Relaxed structures from a DFT study of gaseous NClBr; name: bromochloronitrogen

They can include metastable forms and fragments. An ion may have rearranged or come apart. Learned potentials proposed many of the starting structures.

The neutral form of NClBr (1 Br, 1 Cl and 1 N atoms, doublet), relaxed in ωB97X-D3(BJ):
3
pbc="F F F"
N -0.369 0.219 -0.511
Cl -0.723 0.689 1.057
Br 1.092 -0.908 -0.546

The cation of NClBr (1 Br, 1 Cl and 1 N atoms, charge +1, singlet), relaxed in ωB97X-D3(BJ):
3
pbc="F F F"
N -0.33 0.193 -0.434
Cl -0.716 0.685 1.026
Br 1.046 -0.878 -0.592

The anion of NClBr (1 Br, 1 Cl and 1 N atoms, charge -1, triplet), relaxed in ωB97X-D3(BJ):
3
pbc="F F F"
N -1.431 1.25 0.951
Cl -0.355 0.313 0.238
Br 1.787 -1.562 -1.189
